Relaxed structures: P42/mnm GeO2(100) on P2/c ScTaO4(110)

3 cells of GeO2(100) on 1 of ScTaO4(110), with [01-1] along [001]; the film is strained by +4.1% and −3.9% in the plane and +0.1% along its normal. The learned potential PET-MAD placed the film on the substrate, for up to three pairs of terminations. DFT then relaxed up to 6 Å on each side of the interface, with the rest of the substrate held and the rest of the film rigid, and the same atoms of each slab alone.

The interface (24 Ge, 88 O, 10 Sc and 10 Ta atoms), relaxed in r2SCAN+rVV10:
132
Lattice="5.1084 0 0 -0.1221 7.4342 0 0 0 50.4" pbc="T T F"
O 1.364 0.898 7
O 1.822 4.347 7.064
Sc 1.596 6.354 7.633
Ta 1.345 2.64 7.744
O 4.725 3.022 8.157
O 3.352 6.916 8.255
O 2.232 2.359 9.378
O 0.611 6.033 9.391
Sc 4.025 3.192 10.028
Ta 4.027 6.923 9.98
O 4.88 1.213 10.228
O 3.115 5.03 10.262
O 2.382 7.325 11.032
O 0.668 3.717 11.079
Sc 1.496 1.682 11.293
Ta 1.472 5.409 11.294
O 4.951 6.382 11.824
O 3.219 2.675 11.948
O 2.223 5.328 13.022
O 0.537 1.627 13.122
Ta 4.014 2.616 13.657
Sc 3.953 6.332 13.658
O 3.092 0.713 13.895
O 4.777 4.335 13.862
O 2.383 2.98 14.721
O 0.575 6.793 14.754
Ta 1.46 1.078 14.959
Sc 1.399 4.796 14.958
O 4.937 2.066 15.494
O 3.13 5.8 15.594
O 2.223 0.995 16.688
O 0.415 4.729 16.788
Sc 3.953 1.999 17.324
Ta 3.892 5.717 17.323
O 4.777 0.002 17.528
O 2.97 3.815 17.561
O 0.575 2.46 18.42
O 2.261 6.082 18.387
Sc 1.399 0.463 18.623
Ta 1.338 4.179 18.624
O 4.815 5.168 19.16
O 3.129 1.467 19.26
O 2.09 4.093 20.357
O 0.477 0.418 20.463
Ta 3.941 1.353 20.958
Sc 3.82 5.098 20.985
O 4.651 3.098 21.107
O 2.842 6.92 21.18
O 2.414 1.778 22.218
O 0.388 5.524 22.192
Sc 1.242 3.531 22.261
Ta 1.282 7.206 22.372
O 4.864 0.715 22.79
O 2.873 4.696 22.913
O 5.041 3.141 23.767
O 2.098 7.312 24.017
Sc 3.675 1.224 24.349
Ta 3.831 4.349 24.508
O 2.947 2.862 25.337
O 4.858 5.602 25.42
O 2.466 5.185 26.003
O 4.194 0.458 26.142
O 0.567 2.766 26.255
Ge 2.078 3.582 26.932
Ge 3.88 6.09 26.932
Ge 0.416 1.222 27.157
O 2.102 1.787 27.794
O 3.723 4.287 27.791
O 0.331 6.831 27.775
O 2.86 6.792 28.349
O 1.154 4.342 28.366
O 4.588 1.851 28.521
Ge 3.04 1.113 29.241
Ge 4.687 3.64 29.221
Ge 1.311 6.06 29.17
O 1.523 0.366 30.032
O 4.858 5.358 30.028
O 3.162 2.869 30.058
O 4.068 0.377 30.597
O 0.619 2.875 30.586
O 2.303 5.342 30.57
Ge 0.493 1.127 31.412
Ge 2.155 3.605 31.412
Ge 3.817 6.083 31.412
O 2.003 1.886 32.266
O 3.665 4.364 32.266
O 0.219 6.842 32.266
O 4.557 1.887 32.76
O 1.11 4.365 32.76
O 2.772 6.843 32.76
Ge 3.047 1.126 33.613
Ge 4.709 3.604 33.613
Ge 1.262 6.082 33.613
O 1.536 0.371 34.466
O 3.198 2.849 34.466
O 4.86 5.327 34.466
O 4.09 0.371 34.962
O 0.644 2.849 34.962
O 2.306 5.327 34.962
Ge 0.493 1.127 35.814
Ge 2.155 3.605 35.814
Ge 3.817 6.083 35.814
O 2.003 1.886 36.668
O 3.665 4.364 36.668
O 0.219 6.842 36.668
O 4.557 1.887 37.162
O 1.11 4.365 37.162
O 2.772 6.843 37.162
Ge 3.047 1.126 38.015
Ge 4.709 3.604 38.015
Ge 1.262 6.082 38.015
O 1.525 0.386 38.848
O 3.187 2.864 38.848
O 4.849 5.343 38.848
O 4.077 0.381 39.384
O 0.63 2.859 39.384
O 2.292 5.337 39.384
Ge 0.496 1.128 40.214
Ge 2.158 3.606 40.214
Ge 3.82 6.084 40.214
O 2.079 1.858 41.012
O 3.741 4.336 41.012
O 0.295 6.814 41.012
O 4.69 1.79 41.663
O 1.244 4.268 41.663
O 2.906 6.746 41.663
Ge 3.034 1.284 42.441
Ge 4.697 3.762 42.441
Ge 1.25 6.24 42.441
O 1.791 0.348 43.389
O 3.453 2.826 43.389
O 0.007 5.304 43.389

The strained slab of P42/mnm GeO2(100) alone (24 Ge and 48 O atoms), relaxed in r2SCAN+rVV10:
72
Lattice="5.1084 0 0 -0.1221 7.4342 0 0 0 30.72" pbc="T T F"
O 4.362 0.338 6.685
O 0.916 2.815 6.685
O 2.578 5.294 6.684
Ge 0.496 1.274 7.633
Ge 2.158 3.752 7.633
Ge 3.82 6.231 7.633
O 2.148 1.772 8.411
O 3.81 4.25 8.411
O 0.364 6.728 8.41
O 4.647 1.842 9.063
O 1.2 4.32 9.063
O 2.863 6.798 9.063
Ge 3.062 1.111 9.86
Ge 4.724 3.589 9.86
Ge 1.278 6.067 9.861
O 1.534 0.363 10.69
O 3.196 2.841 10.689
O 4.858 5.319 10.69
O 4.091 0.369 11.226
O 0.644 2.847 11.227
O 2.306 5.326 11.227
Ge 0.504 1.109 12.059
Ge 2.166 3.587 12.059
Ge 3.829 6.065 12.059
O 2.014 1.868 12.913
O 3.676 4.346 12.913
O 0.23 6.824 12.913
O 4.568 1.869 13.407
O 1.121 4.347 13.407
O 2.784 6.825 13.407
Ge 3.058 1.108 14.26
Ge 4.72 3.586 14.26
Ge 1.274 6.064 14.26
O 1.547 0.353 15.112
O 3.209 2.831 15.112
O 4.872 5.309 15.112
O 4.101 0.353 15.609
O 0.655 2.831 15.609
O 2.317 5.309 15.609
Ge 0.504 1.109 16.461
Ge 2.166 3.587 16.461
Ge 3.829 6.065 16.461
O 2.014 1.868 17.315
O 3.676 4.346 17.315
O 0.23 6.824 17.315
O 4.568 1.869 17.809
O 1.121 4.347 17.809
O 2.784 6.825 17.809
Ge 3.058 1.108 18.662
Ge 4.72 3.586 18.662
Ge 1.274 6.064 18.662
O 1.536 0.368 19.495
O 3.198 2.846 19.495
O 4.86 5.325 19.495
O 4.088 0.363 20.031
O 0.641 2.841 20.031
O 2.304 5.319 20.031
Ge 0.507 1.11 20.861
Ge 2.169 3.588 20.861
Ge 3.831 6.066 20.861
O 2.091 1.84 21.659
O 3.753 4.318 21.659
O 0.306 6.796 21.659
O 4.701 1.772 22.31
O 1.255 4.25 22.31
O 2.917 6.728 22.31
Ge 3.045 1.266 23.087
Ge 4.708 3.744 23.087
Ge 1.261 6.222 23.087
O 1.802 0.33 24.036
O 3.464 2.808 24.036
O 0.018 5.286 24.036
